Relaxed structures from a DFT study of CHCHCHCCHO adsorbed on Ir(111)

They can include metastable forms and reference structures, such as a clean host or a free molecule. Learned potentials proposed many of the starting structures, and made any amorphous part.

A slab (C5H4Ir96O), relaxed in rev-vdW-DF2 with the first 64 atoms held:
106
Lattice="10.9144 0 0 -5.4572 9.4522 0 0 0 27.5" pbc="T T F"
Ir 1.364 0.788 6
Ir 4.093 0.788 6
Ir 6.822 0.788 6
Ir 9.55 0.788 6
Ir 0 3.151 6
Ir 2.729 3.151 6
Ir 5.457 3.151 6
Ir 8.186 3.151 6
Ir -1.364 5.514 6
Ir 1.364 5.514 6
Ir 4.093 5.514 6
Ir 6.822 5.514 6
Ir -2.729 7.877 6
Ir 0 7.877 6
Ir 2.729 7.877 6
Ir 5.457 7.877 6
Ir 0 0 8.228
Ir 2.729 0 8.228
Ir 5.457 0 8.228
Ir 8.186 0 8.228
Ir -1.364 2.363 8.228
Ir 1.364 2.363 8.228
Ir 4.093 2.363 8.228
Ir 6.822 2.363 8.228
Ir -2.729 4.726 8.228
Ir 0 4.726 8.228
Ir 2.729 4.726 8.228
Ir 5.457 4.726 8.228
Ir -4.093 7.089 8.228
Ir -1.364 7.089 8.228
Ir 1.364 7.089 8.228
Ir 4.093 7.089 8.228
Ir 0 1.575 10.456
Ir 2.729 1.575 10.456
Ir 5.457 1.575 10.456
Ir 8.186 1.575 10.456
Ir -1.364 3.938 10.456
Ir 1.364 3.938 10.456
Ir 4.093 3.938 10.456
Ir 6.822 3.938 10.456
Ir -2.729 6.301 10.456
Ir 0 6.301 10.456
Ir 2.729 6.301 10.456
Ir 5.457 6.301 10.456
Ir -4.093 8.665 10.456
Ir -1.364 8.665 10.456
Ir 1.364 8.665 10.456
Ir 4.093 8.665 10.456
Ir 1.364 0.788 12.684
Ir 4.093 0.788 12.684
Ir 6.822 0.788 12.684
Ir 9.55 0.788 12.684
Ir 0 3.151 12.684
Ir 2.729 3.151 12.684
Ir 5.457 3.151 12.684
Ir 8.186 3.151 12.684
Ir -1.364 5.514 12.684
Ir 1.364 5.514 12.684
Ir 4.093 5.514 12.684
Ir 6.822 5.514 12.684
Ir -2.729 7.877 12.684
Ir 0 7.877 12.684
Ir 2.729 7.877 12.684
Ir 5.457 7.877 12.684
Ir 0.012 0.011 14.914
Ir 5.469 0.005 14.896
Ir 8.204 0.007 14.891
Ir -1.361 2.368 14.908
Ir 1.355 2.358 14.916
Ir 4.1 2.368 14.892
Ir 6.841 2.372 14.908
Ir -0.022 4.702 14.933
Ir 2.728 4.723 14.898
Ir 5.491 4.706 14.931
Ir 8.187 4.721 14.91
Ir -1.357 7.074 14.901
Ir 1.365 7.089 14.891
Ir 4.107 7.084 14.891
Ir 6.821 7.079 14.887
Ir -2.724 9.449 14.889
Ir 8.21 1.541 17.102
Ir 2.759 1.569 17.076
Ir 5.445 1.557 17.068
Ir 1.397 3.943 17.088
Ir 4.075 3.933 17.081
Ir -2.689 6.347 17.126
Ir 0.06 6.316 17.06
Ir 2.743 6.307 17.077
Ir 5.443 6.32 17.067
Ir -4.055 8.643 17.065
Ir 4.101 8.636 17.059
Ir -1.338 8.679 17.074
Ir 1.391 8.674 17.072
Ir 0.051 1.564 17.151
Ir 6.742 3.956 17.284
Ir -1.339 3.963 17.363
C 8.707 2.604 18.8
C -2.202 5.292 18.785
O -0.155 1.502 19.247
C 7.453 3.236 19.266
C 7.462 4.656 19.253
H -1.544 5.759 19.532
C 9.662 1.982 19.661
H 6.712 2.665 19.833
H 6.737 5.236 19.833
H 9.472 1.894 20.746

A slab (C5H4Ir96O), relaxed in rev-vdW-DF2 with the first 64 atoms held:
106
Lattice="10.9144 0 0 -5.4572 9.4522 0 0 0 27.5" pbc="T T F"
Ir 1.364 0.788 6
Ir 4.093 0.788 6
Ir 6.822 0.788 6
Ir 9.55 0.788 6
Ir 0 3.151 6
Ir 2.729 3.151 6
Ir 5.457 3.151 6
Ir 8.186 3.151 6
Ir -1.364 5.514 6
Ir 1.364 5.514 6
Ir 4.093 5.514 6
Ir 6.822 5.514 6
Ir -2.729 7.877 6
Ir 0 7.877 6
Ir 2.729 7.877 6
Ir 5.457 7.877 6
Ir 0 0 8.228
Ir 2.729 0 8.228
Ir 5.457 0 8.228
Ir 8.186 0 8.228
Ir -1.364 2.363 8.228
Ir 1.364 2.363 8.228
Ir 4.093 2.363 8.228
Ir 6.822 2.363 8.228
Ir -2.729 4.726 8.228
Ir 0 4.726 8.228
Ir 2.729 4.726 8.228
Ir 5.457 4.726 8.228
Ir -4.093 7.089 8.228
Ir -1.364 7.089 8.228
Ir 1.364 7.089 8.228
Ir 4.093 7.089 8.228
Ir 0 1.575 10.456
Ir 2.729 1.575 10.456
Ir 5.457 1.575 10.456
Ir 8.186 1.575 10.456
Ir -1.364 3.938 10.456
Ir 1.364 3.938 10.456
Ir 4.093 3.938 10.456
Ir 6.822 3.938 10.456
Ir -2.729 6.301 10.456
Ir 0 6.301 10.456
Ir 2.729 6.301 10.456
Ir 5.457 6.301 10.456
Ir -4.093 8.665 10.456
Ir -1.364 8.665 10.456
Ir 1.364 8.665 10.456
Ir 4.093 8.665 10.456
Ir 1.364 0.788 12.684
Ir 4.093 0.788 12.684
Ir 6.822 0.788 12.684
Ir 9.55 0.788 12.684
Ir 0 3.151 12.684
Ir 2.729 3.151 12.684
Ir 5.457 3.151 12.684
Ir 8.186 3.151 12.684
Ir -1.364 5.514 12.684
Ir 1.364 5.514 12.684
Ir 4.093 5.514 12.684
Ir 6.822 5.514 12.684
Ir -2.729 7.877 12.684
Ir 0 7.877 12.684
Ir 2.729 7.877 12.684
Ir 5.457 7.877 12.684
Ir 0.004 0.028 14.927
Ir 2.73 0.005 14.889
Ir 5.467 0.024 14.929
Ir -1.357 2.359 14.901
Ir 1.365 2.373 14.904
Ir 4.116 2.355 14.929
Ir 6.84 2.359 14.903
Ir -0.001 4.709 14.916
Ir 2.726 4.713 14.906
Ir 5.478 4.716 14.909
Ir 8.186 4.718 14.892
Ir -1.361 7.089 14.898
Ir 1.363 7.091 14.894
Ir 4.094 7.088 14.908
Ir 6.819 7.088 14.894
Ir 2.74 9.448 14.882
Ir 2.762 1.535 17.066
Ir 8.199 1.507 17.112
Ir -1.378 4.002 17.086
Ir 4.072 3.962 17.065
Ir -2.737 6.335 17.075
Ir 0.003 6.321 17.079
Ir 2.719 6.292 17.082
Ir 5.458 6.305 17.08
Ir -4.081 8.649 17.078
Ir -1.361 8.645 17.077
Ir 1.387 8.645 17.069
Ir 4.096 8.65 17.076
Ir 0.025 1.552 17.236
Ir 5.444 1.584 17.17
Ir 1.357 3.965 17.208
Ir 6.785 3.967 17.189
C 8.073 2.712 18.712
C 0.928 2.775 18.812
O 5.768 2.074 19.133
C -1.566 3.341 19.086
C -0.397 2.405 19.219
C 6.736 3.009 19.205
H 1.761 2.361 19.401
H -1.59 4.162 19.821
H -0.491 1.618 19.982
H 6.609 3.717 20.039

A slab (C5H4Ir96O), relaxed in rev-vdW-DF2 with the first 64 atoms held:
106
Lattice="10.9144 0 0 -5.4572 9.4522 0 0 0 27.5" pbc="T T F"
Ir 1.364 0.788 6
Ir 4.093 0.788 6
Ir 6.822 0.788 6
Ir 9.55 0.788 6
Ir 0 3.151 6
Ir 2.729 3.151 6
Ir 5.457 3.151 6
Ir 8.186 3.151 6
Ir -1.364 5.514 6
Ir 1.364 5.514 6
Ir 4.093 5.514 6
Ir 6.822 5.514 6
Ir -2.729 7.877 6
Ir 0 7.877 6
Ir 2.729 7.877 6
Ir 5.457 7.877 6
Ir 0 0 8.228
Ir 2.729 0 8.228
Ir 5.457 0 8.228
Ir 8.186 0 8.228
Ir -1.364 2.363 8.228
Ir 1.364 2.363 8.228
Ir 4.093 2.363 8.228
Ir 6.822 2.363 8.228
Ir -2.729 4.726 8.228
Ir 0 4.726 8.228
Ir 2.729 4.726 8.228
Ir 5.457 4.726 8.228
Ir -4.093 7.089 8.228
Ir -1.364 7.089 8.228
Ir 1.364 7.089 8.228
Ir 4.093 7.089 8.228
Ir 0 1.575 10.456
Ir 2.729 1.575 10.456
Ir 5.457 1.575 10.456
Ir 8.186 1.575 10.456
Ir -1.364 3.938 10.456
Ir 1.364 3.938 10.456
Ir 4.093 3.938 10.456
Ir 6.822 3.938 10.456
Ir -2.729 6.301 10.456
Ir 0 6.301 10.456
Ir 2.729 6.301 10.456
Ir 5.457 6.301 10.456
Ir -4.093 8.665 10.456
Ir -1.364 8.665 10.456
Ir 1.364 8.665 10.456
Ir 4.093 8.665 10.456
Ir 1.364 0.788 12.684
Ir 4.093 0.788 12.684
Ir 6.822 0.788 12.684
Ir 9.55 0.788 12.684
Ir 0 3.151 12.684
Ir 2.729 3.151 12.684
Ir 5.457 3.151 12.684
Ir 8.186 3.151 12.684
Ir -1.364 5.514 12.684
Ir 1.364 5.514 12.684
Ir 4.093 5.514 12.684
Ir 6.822 5.514 12.684
Ir -2.729 7.877 12.684
Ir 0 7.877 12.684
Ir 2.729 7.877 12.684
Ir 5.457 7.877 12.684
Ir -0.001 0.002 14.894
Ir 5.455 -0.001 14.894
Ir 8.189 -0.001 14.898
Ir -1.354 2.387 14.929
Ir 1.377 2.359 14.882
Ir 4.097 2.391 14.927
Ir 6.823 2.368 14.889
Ir -2.705 4.718 14.929
Ir 0.019 4.721 14.903
Ir 2.736 4.722 14.901
Ir 5.458 4.736 14.904
Ir -1.343 7.078 14.909
Ir 1.365 7.081 14.891
Ir 4.092 7.072 14.916
Ir 6.819 7.075 14.905
Ir -2.727 9.451 14.908
Ir 0.023 1.556 17.069
Ir 2.732 1.56 17.077
Ir 5.47 1.56 17.078
Ir 8.189 1.556 17.077
Ir 1.377 3.871 17.112
Ir 6.855 3.898 17.065
Ir -2.749 6.325 17.065
Ir 2.716 6.365 17.085
Ir -4.102 8.655 17.082
Ir -1.363 8.669 17.08
Ir 1.357 8.697 17.075
Ir 4.097 8.684 17.079
Ir -1.378 3.947 17.17
Ir 4.118 3.914 17.236
Ir -0.035 6.33 17.188
Ir 5.451 6.327 17.208
C 1.252 5.078 18.712
C 5.021 5.138 18.812
O -1.053 4.441 19.133
C 2.529 5.706 19.085
C 3.696 4.768 19.218
C -0.085 5.375 19.206
H 5.855 4.725 19.4
H 2.51 6.528 19.819
H 3.602 3.981 19.982
H -0.213 6.082 20.04

A slab (C5H4Ir96O), relaxed in rev-vdW-DF2 with the first 64 atoms held:
106
Lattice="10.9144 0 0 -5.4572 9.4522 0 0 0 27.5" pbc="T T F"
Ir 1.364 0.788 6
Ir 4.093 0.788 6
Ir 6.822 0.788 6
Ir 9.55 0.788 6
Ir 0 3.151 6
Ir 2.729 3.151 6
Ir 5.457 3.151 6
Ir 8.186 3.151 6
Ir -1.364 5.514 6
Ir 1.364 5.514 6
Ir 4.093 5.514 6
Ir 6.822 5.514 6
Ir -2.729 7.877 6
Ir 0 7.877 6
Ir 2.729 7.877 6
Ir 5.457 7.877 6
Ir 0 0 8.228
Ir 2.729 0 8.228
Ir 5.457 0 8.228
Ir 8.186 0 8.228
Ir -1.364 2.363 8.228
Ir 1.364 2.363 8.228
Ir 4.093 2.363 8.228
Ir 6.822 2.363 8.228
Ir -2.729 4.726 8.228
Ir 0 4.726 8.228
Ir 2.729 4.726 8.228
Ir 5.457 4.726 8.228
Ir -4.093 7.089 8.228
Ir -1.364 7.089 8.228
Ir 1.364 7.089 8.228
Ir 4.093 7.089 8.228
Ir 0 1.575 10.456
Ir 2.729 1.575 10.456
Ir 5.457 1.575 10.456
Ir 8.186 1.575 10.456
Ir -1.364 3.938 10.456
Ir 1.364 3.938 10.456
Ir 4.093 3.938 10.456
Ir 6.822 3.938 10.456
Ir -2.729 6.301 10.456
Ir 0 6.301 10.456
Ir 2.729 6.301 10.456
Ir 5.457 6.301 10.456
Ir -4.093 8.665 10.456
Ir -1.364 8.665 10.456
Ir 1.364 8.665 10.456
Ir 4.093 8.665 10.456
Ir 1.364 0.788 12.684
Ir 4.093 0.788 12.684
Ir 6.822 0.788 12.684
Ir 9.55 0.788 12.684
Ir 0 3.151 12.684
Ir 2.729 3.151 12.684
Ir 5.457 3.151 12.684
Ir 8.186 3.151 12.684
Ir -1.364 5.514 12.684
Ir 1.364 5.514 12.684
Ir 4.093 5.514 12.684
Ir 6.822 5.514 12.684
Ir -2.729 7.877 12.684
Ir 0 7.877 12.684
Ir 2.729 7.877 12.684
Ir 5.457 7.877 12.684
Ir 2.731 0.004 14.901
Ir -1.35 2.378 14.923
Ir 1.369 2.379 14.905
Ir 4.098 2.362 14.902
Ir 6.837 2.355 14.897
Ir -2.713 4.722 14.9
Ir 0.001 4.728 14.911
Ir 2.721 4.712 14.904
Ir 5.463 4.72 14.906
Ir -4.082 7.08 14.899
Ir -1.364 7.092 14.881
Ir 1.373 7.079 14.888
Ir 4.097 7.092 14.902
Ir 0.016 9.441 14.898
Ir 2.734 9.438 14.93
Ir 5.445 9.447 14.932
Ir 0.032 1.535 17.06
Ir 2.757 1.565 17.083
Ir 5.488 1.557 17.079
Ir 8.187 1.583 17.085
Ir 4.125 3.919 17.078
Ir 6.861 3.921 17.078
Ir -2.718 6.297 17.07
Ir -0.034 6.332 17.065
Ir 2.81 6.274 17.088
Ir 5.503 6.279 17.076
Ir -4.056 8.648 17.078
Ir -1.363 8.679 17.064
Ir -1.343 3.945 17.241
Ir 1.364 8.636 17.172
Ir 4.14 8.664 17.181
Ir 1.407 3.942 17.257
C 1.898 7.142 18.721
C -0.074 3.831 18.846
C 0.695 6.304 19.041
C 0.909 4.82 19.217
O 3.79 8.517 19.259
H -0.12 2.924 19.466
C 2.729 7.899 19.605
H -0.041 6.738 19.739
H 1.648 4.517 19.976
H 2.476 7.962 20.679

A slab (C5H4Ir96O), relaxed in rev-vdW-DF2 with the first 64 atoms held:
106
Lattice="10.9144 0 0 -5.4572 9.4522 0 0 0 27.5" pbc="T T F"
Ir 1.364 0.788 6
Ir 4.093 0.788 6
Ir 6.822 0.788 6
Ir 9.55 0.788 6
Ir 0 3.151 6
Ir 2.729 3.151 6
Ir 5.457 3.151 6
Ir 8.186 3.151 6
Ir -1.364 5.514 6
Ir 1.364 5.514 6
Ir 4.093 5.514 6
Ir 6.822 5.514 6
Ir -2.729 7.877 6
Ir 0 7.877 6
Ir 2.729 7.877 6
Ir 5.457 7.877 6
Ir 0 0 8.228
Ir 2.729 0 8.228
Ir 5.457 0 8.228
Ir 8.186 0 8.228
Ir -1.364 2.363 8.228
Ir 1.364 2.363 8.228
Ir 4.093 2.363 8.228
Ir 6.822 2.363 8.228
Ir -2.729 4.726 8.228
Ir 0 4.726 8.228
Ir 2.729 4.726 8.228
Ir 5.457 4.726 8.228
Ir -4.093 7.089 8.228
Ir -1.364 7.089 8.228
Ir 1.364 7.089 8.228
Ir 4.093 7.089 8.228
Ir 0 1.575 10.456
Ir 2.729 1.575 10.456
Ir 5.457 1.575 10.456
Ir 8.186 1.575 10.456
Ir -1.364 3.938 10.456
Ir 1.364 3.938 10.456
Ir 4.093 3.938 10.456
Ir 6.822 3.938 10.456
Ir -2.729 6.301 10.456
Ir 0 6.301 10.456
Ir 2.729 6.301 10.456
Ir 5.457 6.301 10.456
Ir -4.093 8.665 10.456
Ir -1.364 8.665 10.456
Ir 1.364 8.665 10.456
Ir 4.093 8.665 10.456
Ir 1.364 0.788 12.684
Ir 4.093 0.788 12.684
Ir 6.822 0.788 12.684
Ir 9.55 0.788 12.684
Ir 0 3.151 12.684
Ir 2.729 3.151 12.684
Ir 5.457 3.151 12.684
Ir 8.186 3.151 12.684
Ir -1.364 5.514 12.684
Ir 1.364 5.514 12.684
Ir 4.093 5.514 12.684
Ir 6.822 5.514 12.684
Ir -2.729 7.877 12.684
Ir 0 7.877 12.684
Ir 2.729 7.877 12.684
Ir 5.457 7.877 12.684
Ir 0.016 0.002 14.919
Ir 2.725 0.004 14.915
Ir 5.456 0.002 14.898
Ir -1.352 2.36 14.894
Ir 1.372 2.368 14.903
Ir 4.088 2.373 14.911
Ir 6.818 2.359 14.901
Ir 0.008 4.717 14.902
Ir 2.734 4.705 14.922
Ir 5.45 4.717 14.905
Ir 8.186 4.721 14.9
Ir -4.09 7.099 14.923
Ir -1.363 7.086 14.899
Ir 1.371 7.075 14.899
Ir 4.096 7.077 14.9
Ir 2.736 9.45 14.894
Ir 2.754 1.539 17.119
Ir 0.002 1.573 17.148
Ir 5.471 1.554 17.077
Ir 8.207 1.56 17.076
Ir -1.376 3.932 17.069
Ir 6.841 3.924 17.075
Ir -2.713 6.272 17.075
Ir 0.007 6.304 17.077
Ir 2.735 6.314 17.081
Ir 5.457 6.285 17.069
Ir -1.328 8.64 17.075
Ir 1.378 8.66 17.076
Ir 4.077 8.651 17.076
Ir 4.125 3.922 17.212
Ir 1.341 3.977 17.151
Ir -4.081 8.605 17.163
C 1.41 1.786 18.72
C 1.44 3.218 19.169
C 3.855 3.936 19.209
O -4.074 8.901 19.241
C 1.412 0.663 19.611
H 0.525 3.501 19.714
C 2.667 3.718 19.828
H 4.72 4.228 19.817
H 1.439 0.827 20.703
H 2.584 3.947 20.901
